Relaxed surfaces of Sr3MoO6 (R-3)

Miller indices refer to the conventional cell with roughly a = 9.8 Å, c = 11.6 Å. A slab's termination, or an adsorbate's site, needn't be the most stable one. Unless it was free, the lattice is the bulk crystal's, which may come from another functional.

A (11-20) slab (6 Mo, 36 O and 18 Sr atoms), relaxed in r2SCAN with the first 26 atoms held:
60
Lattice="6.8333 0 0 -0.4349 9.4987 0 0 0 30.0691" pbc="T T F"
Sr 6.026 7.98 11.923
O 0.174 3.124 11.968
O 3.45 7.898 11.993
Sr 2.708 5.612 12.528
O 3.832 1.005 12.608
O 0.231 5.809 12.553
Sr 5.013 2.996 13.449
Sr 1.602 1.754 13.464
O 2.783 3.744 14.304
O 5.95 8.439 14.36
Sr 3.473 8.636 14.385
O 6.442 1.626 14.944
O 2.731 6.35 14.92
Sr 0.154 6.269 14.989
O 1.836 0.125 15.326
O 5.038 4.796 15.295
Mo 0 0 15.91
Mo 3.199 4.749 15.91
O 1.36 4.703 16.526
O 4.562 9.374 16.495
Sr 6.244 3.23 16.831
O 3.667 3.149 16.901
O -0.044 7.873 16.876
Sr 2.925 0.863 17.436
O 0.448 1.06 17.461
O 3.615 5.754 17.516
O 3.423 5.71 8.027
Sr 1.34 6.371 8.633
Sr 4.495 7.57 8.795
O 6.244 3.713 9.45
Sr 3.783 3.83 9.412
O 2.38 8.367 9.549
O 2.914 1.564 9.993
O 6.197 6.396 10.036
Sr 0.408 1.577 10.093
O 5.219 0.056 10.287
O 1.626 4.841 10.435
Mo 3.361 0.038 10.984
Mo 6.607 4.731 11.003
O 4.769 4.587 11.55
O 1.523 0.037 11.654
Sr 4.865 7.681 18.31
Sr 1.277 6.32 18.39
O 2.565 8.343 19.101
O 6.187 3.851 19.297
Sr 3.705 3.926 19.355
O 2.948 1.538 19.88
O 6.264 6.6 19.909
Sr 0.34 1.676 20.052
O 5.159 0.137 20.269
O 1.678 4.96 20.338
Mo 2.852 9.307 20.587
Mo 6.532 4.822 21.017
O 1.172 9.37 21.342
O 4.715 4.939 21.387
O 0.08 3.287 21.825
Sr 5.967 8.007 21.766
O 3.44 8.145 21.925
Sr 2.626 5.864 22.255
O 0.248 5.965 22.41

A (21-34) slab (10 Mo, 60 O and 30 Sr atoms), relaxed in r2SCAN:
100
Lattice="6.8333 0 0 0.4349 21.8097 0 0 0 24.964" pbc="T T F"
Sr 0.211 6.904 7.777
O 6.091 12.938 7.771
Sr 4.806 2.902 7.89
O 1.865 21.441 7.904
O 2.405 7.267 8.029
O 4.711 10.814 7.987
Sr 3.573 13.046 8.125
O 6.945 9.484 8.206
O 6.743 17.568 8.247
O 2.657 2.015 8.286
O 6.507 4.605 8.314
O 4.763 0.593 8.354
Sr 2.661 9.53 8.362
Mo 6.444 11.282 8.478
O 1.481 11.731 8.477
O 3.763 15.353 8.516
Sr 1.713 18.915 8.543
Sr 6.368 15.367 8.577
Mo 2.944 0.17 8.736
O 3.905 20.223 8.93
Sr 6.637 0.273 9.829
Sr 5.236 18.412 9.811
O 4.377 4.245 9.894
O 5.824 6.615 9.892
Sr 3.32 6.492 10.034
O 1.45 14.929 10.078
O 2.908 17.379 10.066
Mo 6.241 4.713 10.175
O 6.26 11.349 10.274
Mo 3.29 15.551 10.317
O 2.38 0.478 10.44
O 6.628 2.831 10.385
Sr 2.313 2.983 10.525
O 3.682 13.532 10.499
O 1.238 5.175 10.56
O 3.431 9.043 10.608
O 7.192 19.773 10.635
Sr 5.95 8.857 10.737
O 5.123 15.906 10.736
Sr 1.495 12.626 10.995
O 4.828 19.537 12.023
O 5.734 0.077 12.103
O 5.892 4.893 12.09
O 1.111 8.641 12.144
Sr 4.834 12.147 12.124
Sr 7.087 15.741 12.209
O 2.785 15.773 12.206
Sr 2.664 18.336 12.333
O 2.619 11.007 12.414
O 3.345 7.228 12.55
Mo 2.982 9.118 12.482
Mo 6.616 20.022 12.482
Sr 3.734 21.709 12.631
O 3.178 2.462 12.758
Sr 5.709 2.494 12.755
Sr 1.129 6.088 12.84
O 4.852 9.594 12.82
O 6.905 13.342 12.874
O 7.063 18.158 12.861
O 1.57 20.508 12.941
Sr 4.469 5.609 13.969
O 0.841 2.33 14.228
Sr 6.847 9.378 14.227
O 6.04 20.271 14.329
O 2.532 9.192 14.356
O 4.726 13.06 14.404
Sr 3.651 15.253 14.439
O 2.281 4.703 14.465
O 3.583 17.757 14.524
Mo 2.673 2.684 14.647
O 6.169 15.404 14.579
O 6.536 6.886 14.69
Mo 6.556 13.523 14.789
O 3.055 0.857 14.898
O 4.513 3.306 14.886
Sr 2.644 11.743 14.93
O 6.973 11.621 15.072
O 1.587 13.99 15.07
Sr 6.16 17.962 15.135
Sr 1.162 21.633 15.153
O 2.494 19.822 16.034
Mo 3.02 18.065 16.228
O 2.201 2.882 16.448
Sr 6.428 2.868 16.387
Sr 4.686 21.13 16.421
O 4.482 6.504 16.487
Mo 6.353 6.954 16.486
Sr 3.303 8.705 16.602
O 6.29 13.63 16.65
O 1.2 17.643 16.61
O 6.054 0.667 16.717
O 3.306 16.221 16.678
Sr 2.391 5.19 16.839
O 5.852 8.751 16.758
O 3.558 10.968 16.935
O 1.252 7.421 16.977
Sr 1.157 15.333 17.074
O 4.534 18.604 17.06
O 6.706 5.297 17.193
Sr 5.753 11.332 17.187

A (11-20) slab (6 Mo, 36 O and 18 Sr atoms), relaxed in r2SCAN with the first 20 atoms held:
60
Lattice="6.8333 0 0 -0.4349 9.4987 0 0 0 29.2838" pbc="T T F"
Sr 1.602 1.754 12.623
Sr 5.013 2.996 12.608
O 2.783 3.744 13.464
O 5.95 8.439 13.519
Sr 3.473 8.636 13.544
O 6.442 1.626 14.104
Sr 0.154 6.269 14.149
O 2.731 6.35 14.079
O 1.836 0.125 14.485
O 5.038 4.796 14.454
Mo 0 0 15.07
Mo 3.199 4.749 15.07
O 1.36 4.703 15.685
O 4.562 9.374 15.654
Sr 6.244 3.23 15.991
O -0.044 7.873 16.036
O 3.667 3.149 16.06
Sr 2.925 0.863 16.595
O 0.448 1.06 16.62
O 3.615 5.754 16.676
Sr 1.221 6.483 7.806
Sr 4.609 7.828 7.858
O 6.18 3.692 8.58
Sr 3.762 3.645 8.709
O 2.482 8.226 8.755
O 2.919 1.475 9.101
O 6.112 6.405 9.139
Sr 0.417 1.556 9.186
O 5.252 0.062 9.457
O 1.644 4.818 9.486
Mo 6.595 4.703 10.117
Mo 2.93 9.486 10.175
O 4.726 4.524 10.701
O 1.537 0.004 10.798
O 0.17 3.064 11.082
Sr 6.027 7.997 11.084
O 3.511 7.914 11.196
Sr 2.714 5.622 11.637
O 0.228 5.796 11.643
O 3.818 1.004 11.755
Sr 4.846 7.654 17.445
Sr 1.302 6.363 17.55
O 2.543 8.423 18.293
Sr 3.719 3.934 18.511
O 6.193 3.859 18.472
O 2.956 1.545 19.021
O 5.356 0.031 19.137
O 6.259 6.58 19.064
Sr 0.364 1.754 19.226
O 1.721 4.997 19.463
Mo 2.779 9.358 19.825
Mo 6.537 4.857 20.173
O 5.044 0.743 20.384
O 1.14 9.392 20.536
O 4.737 4.886 20.585
Sr 5.94 8.02 20.923
O 0.233 3.371 20.993
O 3.43 8.043 20.955
Sr 2.622 5.772 21.426
O 0.255 6.02 21.555

A (01-12) slab (6 Mo, 36 O and 18 Sr atoms), relaxed in r2SCAN with the first 24 atoms held:
60
Lattice="6.8333 0 0 0 9.8163 0 0 0 29.623" pbc="T T F"
Sr 4.578 2.462 12.296
O 6.572 3.942 12.424
O 3.232 8.826 12.449
Sr 5.809 8.895 12.531
O 2.348 1.606 13.045
O 5.732 6.459 12.99
Sr 3.256 6.434 13.187
O 4.345 4.324 13.925
Mo 2.764 0 14.05
Mo 6.181 4.908 14.05
O 0.925 9.201 14.003
O 4.603 0.615 14.096
O 1.184 5.493 14.175
Sr 2.273 3.382 14.913
O 6.629 3.358 15.11
O 3.18 8.21 15.055
Sr 6.553 0.921 15.569
O 2.296 0.991 15.65
O 5.79 5.874 15.675
Sr 0.95 7.355 15.804
Sr 4.361 7.37 17.045
O 3.015 3.918 17.199
O 6.355 8.85 17.174
Sr 5.592 3.987 17.28
O 3.543 3.874 7.697
Sr 5.999 3.959 7.932
O 5.937 1.567 8.274
O 2.573 6.371 8.314
Sr 3.399 1.586 8.371
O 1.332 0.41 9.079
O 4.669 9.302 9.106
O 1.142 4.202 9.249
Mo 3.022 4.902 9.194
Mo 6.337 0.175 9.465
O 4.834 5.271 9.538
Sr 2.599 8.179 9.989
O 3.407 2.992 10.252
O 0.018 8.321 10.25
Sr 6.823 5.843 10.823
O 2.52 5.832 10.914
O 6.133 1.03 11.037
Sr 1.268 2.558 11.097
O 2.167 6.565 17.796
Sr 3.118 1.469 17.919
O 5.642 1.573 17.851
O 0.684 4.418 18.66
O 4.147 9.168 18.699
Mo 2.558 4.943 18.793
O 4.389 5.519 18.862
Mo 5.998 9.696 18.906
O 1.056 0.458 19.015
Sr 2.111 8.166 19.631
O 2.876 3.243 19.784
O 6.497 8.193 19.866
Sr 0.563 2.532 20.154
O 5.531 0.905 20.426
O 2.102 5.844 20.372
Sr 6.345 5.797 20.374
Sr 4.267 2.589 21.558
O 6.043 3.838 21.589

A (12-32) slab (8 Mo, 48 O and 24 Sr atoms), relaxed in r2SCAN:
80
Lattice="9.5087 0 0 -0.3126 11.9564 0 0 0 27.4953" pbc="T T F"
O 4.174 2.905 7.72
Sr 3.659 0.621 8.147
O 2.868 10.123 8.581
O 8.676 2.409 8.701
Sr 7.259 4.158 8.671
O 5.072 5.155 8.989
O 2.423 4.531 9.222
O 5.045 11.267 9.237
Mo 4.071 3.661 9.356
Sr 7.339 0.732 9.552
Sr 1.372 6.548 9.652
O 5.655 8.711 9.733
O 5.741 2.653 9.843
Mo 4.134 9.726 9.795
O 2.993 1.952 9.936
Sr 0.761 3.078 10.241
O 3.138 8.075 10.24
O 8.747 5.261 10.311
O 8.601 11.14 10.593
Sr 7.918 8.847 10.816
Sr 4.949 6.549 10.987
O 4.124 4.229 11.367
O 3.767 10.386 11.478
O 0.239 7.339 11.613
Sr 2.58 0.411 11.703
O 7.224 0.695 12.049
O 0.384 1.347 11.982
O 7.148 6.835 11.999
Mo 8.7 5.688 12.206
Sr 5.759 2.691 12.254
Sr 2.113 8.675 12.403
Mo 8.56 11.728 12.374
O 0.817 4.734 12.483
O 7.704 4.179 12.728
O 0.709 10.747 12.684
O 7.516 10.109 12.83
O 3.848 7.078 13.252
Sr 5.359 11.223 13.32
O 4.021 1.126 13.434
Sr 3.103 4.667 13.511
Sr 0.088 2.73 13.985
O 8.679 6.271 14.061
O 8.853 0.319 14.243
Sr 7.028 8.13 14.175
O 4.871 9.244 14.665
O 4.996 3.218 14.767
O 2.17 8.606 14.811
O 2.374 2.663 15.012
Mo 3.828 7.625 15.121
Sr 0.766 10.678 15.093
Sr 6.942 4.706 15.242
Mo 4.001 1.709 15.29
O 5.476 6.702 15.446
O 5.553 0.562 15.496
O 2.807 6.05 15.514
Sr 0.611 6.986 15.792
O 2.952 0.058 15.882
O 8.621 8.968 16.017
O 8.576 3.168 16.128
Sr 7.752 0.848 16.508
Sr 4.47 10.506 16.679
O 3.786 8.213 16.903
O 3.954 2.136 17.184
Sr 2.431 4.319 17.254
O -0.259 11.278 17.256
O 0.199 5.445 17.559
O 6.959 4.744 17.652
Mo 8.254 9.627 17.7
Sr 1.819 0.849 17.843
O 6.733 10.642 17.762
Sr 5.361 6.665 17.943
Mo 8.629 3.736 18.14
O 0.768 2.866 18.273
O 7.342 8.086 18.259
O 7.628 2.242 18.506
Sr 5.441 3.239 18.825
O 4.024 4.988 18.794
O 0.011 9.23 18.914
Sr 9.041 6.776 19.348
O 8.526 4.492 19.775
